Relaxed structures from a DFT study of Al(CH3)3 adsorbed on Ru(0001) precovered with 13.8 Al per nm²

They can include metastable forms and reference structures, such as a clean host or a free molecule. Learned potentials proposed many of the starting structures, and made any amorphous part.

A slab (Al15C3H9Ru64), relaxed in rev-vdW-DF2 with the first 32 atoms held:
91
Lattice="10.8425 0 0 -5.4212 9.3898 0 0 0 25" pbc="T T F"
Ru 0 1.565 6
Ru 2.711 1.565 6
Ru 5.421 1.565 6
Ru 8.132 1.565 6
Ru -1.355 3.912 6
Ru 1.355 3.912 6
Ru 4.066 3.912 6
Ru 6.777 3.912 6
Ru -2.711 6.26 6
Ru 0 6.26 6
Ru 2.711 6.26 6
Ru 5.421 6.26 6
Ru -4.066 8.607 6
Ru -1.355 8.607 6
Ru 1.355 8.607 6
Ru 4.066 8.607 6
Ru 1.355 0.783 8.138
Ru 4.066 0.783 8.138
Ru 6.777 0.783 8.138
Ru 9.487 0.783 8.138
Ru 0 3.13 8.138
Ru 2.711 3.13 8.138
Ru 5.421 3.13 8.138
Ru 8.132 3.13 8.138
Ru -1.355 5.477 8.138
Ru 1.355 5.477 8.138
Ru 4.066 5.477 8.138
Ru 6.777 5.477 8.138
Ru -2.711 7.825 8.138
Ru 0 7.825 8.138
Ru 2.711 7.825 8.138
Ru 5.421 7.825 8.138
Ru 0.007 1.567 10.242
Ru -1.357 3.906 10.242
Ru 1.363 3.91 10.248
Ru 4.069 3.909 10.242
Ru 6.788 3.912 10.245
Ru -2.709 6.257 10.247
Ru 0.005 6.26 10.221
Ru 2.714 6.256 10.248
Ru 5.43 6.266 10.246
Ru -4.07 8.602 10.244
Ru -1.349 8.607 10.225
Ru 2.716 1.566 10.251
Ru 5.426 1.562 10.255
Ru 8.131 1.558 10.262
Ru 1.35 8.599 10.263
Ru 4.062 8.604 10.262
Ru -0.044 7.794 12.345
Ru 1.372 0.773 12.382
Ru 4.063 0.759 12.36
Ru 6.764 0.765 12.431
Ru 9.494 0.787 12.403
Ru 0.001 3.147 12.379
Ru 2.715 3.131 12.377
Ru 5.429 3.144 12.354
Ru 8.138 3.133 12.381
Ru -1.33 5.49 12.351
Ru 1.331 5.481 12.353
Ru 4.083 5.471 12.352
Ru 6.792 5.486 12.375
Ru -2.686 7.837 12.351
Ru 2.693 7.817 12.424
Ru 5.425 7.828 12.389
Al 5.374 1.602 14.431
Al 2.702 6.194 14.414
Al -2.44 6.41 14.444
Al 1.14 8.485 14.444
Al 2.772 1.537 14.478
Al 8.121 1.537 14.504
Al 0.041 1.587 14.479
Al 4.092 3.928 14.48
Al -1.322 4.014 14.485
Al 1.36 3.973 14.476
Al 6.821 3.957 14.482
Al 5.48 6.269 14.477
Al -3.954 8.579 14.484
Al 4.021 8.614 14.509
H -0.622 8.33 16.072
C 0.427 8.133 16.366
H 0.521 7.058 16.586
Al 2.52 9.152 16.861
H 0.486 8.676 17.332
H 6.63 1.953 17.52
H 3.177 6.677 17.453
C 7.498 1.393 17.901
H 8.35 2.093 17.919
C 3.291 7.668 17.919
H 4.371 7.827 18.078
H 7.29 1.102 18.945
H 2.81 7.641 18.912

A slab (Al15C3H9Ru64), relaxed in rev-vdW-DF2 with the first 32 atoms held:
91
Lattice="10.8425 0 0 -5.4212 9.3898 0 0 0 25" pbc="T T F"
Ru 0 1.565 6
Ru 2.711 1.565 6
Ru 5.421 1.565 6
Ru 8.132 1.565 6
Ru -1.355 3.912 6
Ru 1.355 3.912 6
Ru 4.066 3.912 6
Ru 6.777 3.912 6
Ru -2.711 6.26 6
Ru 0 6.26 6
Ru 2.711 6.26 6
Ru 5.421 6.26 6
Ru -4.066 8.607 6
Ru -1.355 8.607 6
Ru 1.355 8.607 6
Ru 4.066 8.607 6
Ru 1.355 0.783 8.138
Ru 4.066 0.783 8.138
Ru 6.777 0.783 8.138
Ru 9.487 0.783 8.138
Ru 0 3.13 8.138
Ru 2.711 3.13 8.138
Ru 5.421 3.13 8.138
Ru 8.132 3.13 8.138
Ru -1.355 5.477 8.138
Ru 1.355 5.477 8.138
Ru 4.066 5.477 8.138
Ru 6.777 5.477 8.138
Ru -2.711 7.825 8.138
Ru 0 7.825 8.138
Ru 2.711 7.825 8.138
Ru 5.421 7.825 8.138
Ru 0.002 1.563 10.247
Ru 5.422 1.561 10.248
Ru 8.134 1.563 10.243
Ru -1.349 3.908 10.237
Ru 1.358 3.914 10.246
Ru 4.07 3.91 10.248
Ru 6.78 3.914 10.247
Ru -2.71 6.258 10.243
Ru 0.007 6.256 10.245
Ru 2.71 6.257 10.246
Ru 5.427 6.256 10.25
Ru -1.353 8.607 10.243
Ru 1.363 8.604 10.237
Ru 4.069 8.606 10.247
Ru 2.717 1.562 10.25
Ru -4.06 8.604 10.254
Ru 1.361 0.78 12.403
Ru 4.072 0.77 12.36
Ru 6.765 0.779 12.361
Ru 9.481 0.786 12.402
Ru 0.006 3.133 12.372
Ru 2.71 3.134 12.364
Ru 5.426 3.127 12.376
Ru 8.129 3.142 12.361
Ru -1.353 5.493 12.375
Ru 1.35 5.481 12.362
Ru 4.062 5.476 12.364
Ru 6.79 5.478 12.359
Ru -2.684 7.809 12.374
Ru -0.012 7.815 12.375
Ru 2.711 7.818 12.373
Ru 5.426 7.822 12.402
Al 8.089 1.59 14.45
Al -1.348 4.056 14.423
Al 1.233 8.528 14.423
Al 0.012 1.545 14.497
Al 2.763 1.53 14.46
Al 5.385 1.508 14.485
Al 4.069 3.911 14.477
Al 1.335 3.96 14.479
Al 6.808 3.973 14.484
Al 5.48 6.232 14.456
Al 2.659 6.253 14.479
Al -1.32 7.021 14.459
Al -3.872 8.496 14.471
Al 4.091 8.608 14.5
C -1.325 7.024 16.454
H -2.221 6.511 16.84
H -1.327 8.057 16.84
H -0.435 6.509 16.852
Al -4.979 9.107 16.856
H 1.749 1.961 17.419
H 4.656 6.809 17.415
C 1.13 1.224 17.949
C 4.968 7.716 17.95
H 0.285 1.763 18.41
H 4.074 8.146 18.434
H 1.731 0.798 18.771
H 5.661 7.418 18.756

A slab (Al15C3H9Ru64), relaxed in rev-vdW-DF2 with the first 32 atoms held:
91
Lattice="10.8425 0 0 -5.4212 9.3898 0 0 0 25" pbc="T T F"
Ru 0 1.565 6
Ru 2.711 1.565 6
Ru 5.421 1.565 6
Ru 8.132 1.565 6
Ru -1.355 3.912 6
Ru 1.355 3.912 6
Ru 4.066 3.912 6
Ru 6.777 3.912 6
Ru -2.711 6.26 6
Ru 0 6.26 6
Ru 2.711 6.26 6
Ru 5.421 6.26 6
Ru -4.066 8.607 6
Ru -1.355 8.607 6
Ru 1.355 8.607 6
Ru 4.066 8.607 6
Ru 1.355 0.783 8.138
Ru 4.066 0.783 8.138
Ru 6.777 0.783 8.138
Ru 9.487 0.783 8.138
Ru 0 3.13 8.138
Ru 2.711 3.13 8.138
Ru 5.421 3.13 8.138
Ru 8.132 3.13 8.138
Ru -1.355 5.477 8.138
Ru 1.355 5.477 8.138
Ru 4.066 5.477 8.138
Ru 6.777 5.477 8.138
Ru -2.711 7.825 8.138
Ru 0 7.825 8.138
Ru 2.711 7.825 8.138
Ru 5.421 7.825 8.138
Ru -1.352 3.908 10.236
Ru -2.713 6.256 10.229
Ru 0.01 6.257 10.227
Ru -4.066 8.608 10.238
Ru -1.352 8.612 10.236
Ru 1.36 8.607 10.241
Ru 4.067 8.605 10.25
Ru 0.004 1.566 10.255
Ru 2.712 1.56 10.251
Ru 5.426 1.56 10.251
Ru 8.133 1.565 10.254
Ru 1.356 3.909 10.254
Ru 4.07 3.91 10.252
Ru 6.782 3.908 10.255
Ru 2.713 6.259 10.252
Ru 5.423 6.261 10.251
Ru -1.353 5.504 12.308
Ru -2.687 7.807 12.34
Ru 1.365 0.77 12.396
Ru 4.069 0.771 12.357
Ru 6.77 0.773 12.398
Ru 9.487 0.784 12.396
Ru -0.01 3.148 12.411
Ru 2.713 3.126 12.375
Ru 5.425 3.125 12.372
Ru 8.143 3.148 12.404
Ru 1.343 5.485 12.364
Ru 4.066 5.479 12.375
Ru 6.79 5.483 12.364
Ru -0.026 7.804 12.351
Ru 2.7 7.822 12.392
Ru 5.435 7.824 12.392
Al -1.372 6.988 14.434
Al 2.759 1.506 14.487
Al 5.384 1.508 14.49
Al 0.031 1.573 14.487
Al 8.117 1.581 14.492
Al 4.077 3.908 14.484
Al 1.362 3.953 14.477
Al 6.787 3.958 14.484
Al -1.36 4.232 14.474
Al 2.653 6.242 14.488
Al 5.479 6.244 14.479
Al -3.839 8.469 14.469
Al 1.149 8.479 14.454
Al 4.07 8.576 14.486
Al -1.511 5.543 17.24
H 6.815 6.316 17.314
H 0.462 7.308 17.267
H -1.083 8.202 17.25
H -0.833 2.992 17.54
H 0.63 4.01 17.484
H 6.898 4.552 17.543
C -0.587 7.284 17.599
C -0.421 3.975 17.814
C 7.415 5.502 17.753
H -0.581 7.326 18.707
H -0.414 4.028 18.92
H 7.387 5.642 18.851

A slab (Al15C3H9Ru64), relaxed in rev-vdW-DF2 with the first 32 atoms held:
91
Lattice="10.8425 0 0 -5.4212 9.3898 0 0 0 25" pbc="T T F"
Ru 0 1.565 6
Ru 2.711 1.565 6
Ru 5.421 1.565 6
Ru 8.132 1.565 6
Ru -1.355 3.912 6
Ru 1.355 3.912 6
Ru 4.066 3.912 6
Ru 6.777 3.912 6
Ru -2.711 6.26 6
Ru 0 6.26 6
Ru 2.711 6.26 6
Ru 5.421 6.26 6
Ru -4.066 8.607 6
Ru -1.355 8.607 6
Ru 1.355 8.607 6
Ru 4.066 8.607 6
Ru 1.355 0.783 8.138
Ru 4.066 0.783 8.138
Ru 6.777 0.783 8.138
Ru 9.487 0.783 8.138
Ru 0 3.13 8.138
Ru 2.711 3.13 8.138
Ru 5.421 3.13 8.138
Ru 8.132 3.13 8.138
Ru -1.355 5.477 8.138
Ru 1.355 5.477 8.138
Ru 4.066 5.477 8.138
Ru 6.777 5.477 8.138
Ru -2.711 7.825 8.138
Ru 0 7.825 8.138
Ru 2.711 7.825 8.138
Ru 5.421 7.825 8.138
Ru 0.007 1.567 10.242
Ru 2.716 1.567 10.25
Ru -1.357 3.906 10.244
Ru 1.362 3.911 10.25
Ru 4.069 3.908 10.242
Ru 6.788 3.911 10.246
Ru -2.709 6.257 10.247
Ru 0.006 6.261 10.224
Ru 5.431 6.265 10.245
Ru -4.07 8.602 10.243
Ru -1.35 8.607 10.222
Ru 5.425 1.562 10.252
Ru 8.13 1.558 10.263
Ru 2.714 6.257 10.252
Ru 1.349 8.599 10.263
Ru 4.062 8.605 10.261
Ru -0.047 7.798 12.345
Ru 1.371 0.774 12.379
Ru 4.06 0.759 12.355
Ru 6.764 0.766 12.429
Ru 9.494 0.786 12.403
Ru 0.001 3.147 12.382
Ru 2.714 3.132 12.377
Ru 5.429 3.143 12.353
Ru 8.138 3.131 12.386
Ru -1.331 5.492 12.352
Ru 1.333 5.485 12.358
Ru 4.083 5.472 12.353
Ru 6.793 5.485 12.375
Ru -2.687 7.838 12.351
Ru 2.693 7.818 12.426
Ru 5.426 7.827 12.384
Al 5.366 1.587 14.42
Al 2.719 6.194 14.425
Al -2.444 6.413 14.445
Al 1.148 8.473 14.443
Al 2.769 1.536 14.475
Al 8.12 1.525 14.511
Al 0.043 1.586 14.478
Al 4.096 3.921 14.48
Al -1.321 4.017 14.486
Al 1.361 3.975 14.478
Al 6.818 3.951 14.482
Al 5.483 6.269 14.478
Al -3.957 8.58 14.483
Al 4.029 8.61 14.504
H 0.104 7.041 16.071
C 0.477 8.042 16.366
H -0.393 8.68 16.582
Al 2.459 9.26 16.858
H 0.966 7.812 17.335
H 6.135 1.748 17.448
H 3.622 6.992 17.523
C 7.047 1.332 17.902
C 3.59 8.02 17.915
H 7.752 2.169 18.035
H 4.631 8.38 17.956
H 6.791 0.952 18.906
H 3.214 7.983 18.952

A slab (Al15C3H9Ru64), relaxed in rev-vdW-DF2 with the first 32 atoms held:
91
Lattice="10.8425 0 0 -5.4212 9.3898 0 0 0 25" pbc="T T F"
Ru 0 1.565 6
Ru 2.711 1.565 6
Ru 5.421 1.565 6
Ru 8.132 1.565 6
Ru -1.355 3.912 6
Ru 1.355 3.912 6
Ru 4.066 3.912 6
Ru 6.777 3.912 6
Ru -2.711 6.26 6
Ru 0 6.26 6
Ru 2.711 6.26 6
Ru 5.421 6.26 6
Ru -4.066 8.607 6
Ru -1.355 8.607 6
Ru 1.355 8.607 6
Ru 4.066 8.607 6
Ru 1.355 0.783 8.138
Ru 4.066 0.783 8.138
Ru 6.777 0.783 8.138
Ru 9.487 0.783 8.138
Ru 0 3.13 8.138
Ru 2.711 3.13 8.138
Ru 5.421 3.13 8.138
Ru 8.132 3.13 8.138
Ru -1.355 5.477 8.138
Ru 1.355 5.477 8.138
Ru 4.066 5.477 8.138
Ru 6.777 5.477 8.138
Ru -2.711 7.825 8.138
Ru 0 7.825 8.138
Ru 2.711 7.825 8.138
Ru 5.421 7.825 8.138
Ru 0.002 1.563 10.247
Ru 2.717 1.562 10.25
Ru 5.422 1.561 10.247
Ru 8.134 1.564 10.243
Ru -1.349 3.908 10.237
Ru 1.358 3.914 10.246
Ru 4.07 3.91 10.248
Ru 6.78 3.914 10.247
Ru -2.71 6.258 10.243
Ru 0.007 6.256 10.245
Ru 2.71 6.257 10.246
Ru 5.427 6.256 10.25
Ru -1.353 8.607 10.243
Ru 1.363 8.604 10.237
Ru 4.069 8.606 10.247
Ru -4.06 8.604 10.254
Ru 1.361 0.78 12.402
Ru 4.072 0.77 12.36
Ru 6.765 0.779 12.361
Ru 9.481 0.786 12.402
Ru 0.006 3.133 12.372
Ru 2.71 3.134 12.364
Ru 5.426 3.127 12.376
Ru 8.129 3.142 12.361
Ru -1.353 5.493 12.375
Ru 1.35 5.481 12.362
Ru 4.062 5.476 12.364
Ru 6.79 5.478 12.359
Ru -2.684 7.809 12.374
Ru -0.012 7.815 12.375
Ru 2.711 7.818 12.373
Ru 5.426 7.822 12.403
Al 8.089 1.59 14.45
Al -1.348 4.057 14.423
Al 1.234 8.529 14.423
Al 0.012 1.545 14.497
Al 2.764 1.529 14.459
Al 5.385 1.508 14.485
Al 4.069 3.911 14.477
Al 1.335 3.96 14.478
Al 6.808 3.973 14.484
Al 5.479 6.232 14.458
Al 2.659 6.253 14.479
Al -1.319 7.022 14.459
Al -3.872 8.497 14.472
Al 4.091 8.608 14.5
C -1.324 7.024 16.454
H -2.22 6.51 16.84
H -1.326 8.056 16.841
H -0.434 6.509 16.852
Al -4.973 9.129 16.855
H 1.765 1.979 17.412
H 4.66 6.835 17.424
C 1.146 1.243 17.944
C 4.956 7.751 17.952
H 0.304 1.784 18.409
H 4.05 8.184 18.41
H 1.75 0.817 18.764
H 5.634 7.468 18.776
